Relaxed surfaces of AuNaNb4F24Br4 (P-1)

Miller indices refer to the conventional cell with roughly a = 5.5 Å, b = 12.6 Å, c = 9.5 Å, alpha = 98.7°, beta = 71.4°, gamma = 88.4°. A slab's termination, or an adsorbate's site, needn't be the most stable one. Unless it was free, the lattice is the bulk crystal's, which may come from another functional.

A (010) slab (1 Au, 4 Br, 24 F, 1 Na and 4 Nb atoms), relaxed in r2SCAN+rVV10 with the first 14 atoms held:
34
Lattice="5.2203 0 0 -2.433 8.8294 0 0 0 27.027" pbc="T T F"
F 4.785 0.965 11.364
Br 1.189 3.936 11.8
F -0.079 8.777 12.047
F 2.325 7.156 12.566
Nb 1.635 8.826 12.779
F 3.366 2.117 13.205
F 0.219 5.872 13.505
F 0.258 0.688 13.838
Au 1.718 2.841 13.984
F 3.177 4.993 14.131
F 0.783 8.638 14.464
F 0.069 3.565 14.764
Nb -0.633 5.685 15.19
F -1.323 7.354 15.402
F 0.083 5.975 6.978
F 1.682 8.159 7.386
Na -1.144 4.339 7.853
F 2.413 5.709 8.23
F 3.369 2.293 8.389
Nb 0.89 6.888 8.478
F -0.671 7.872 8.747
F 0.104 5.362 9.454
Br 2.458 2.812 9.996
F 1.597 7.492 10.119
Br 2.174 1.526 16.131
F 0.918 5.933 16.356
F 3.797 4.718 16.559
Br 0.82 2.532 17.671
F 2.761 7.406 17.698
F 0.262 8.075 17.919
Nb 1.313 6.678 18.613
F 2.242 5.074 18.776
F -0.257 5.687 18.812
F 1.564 7.344 20.3
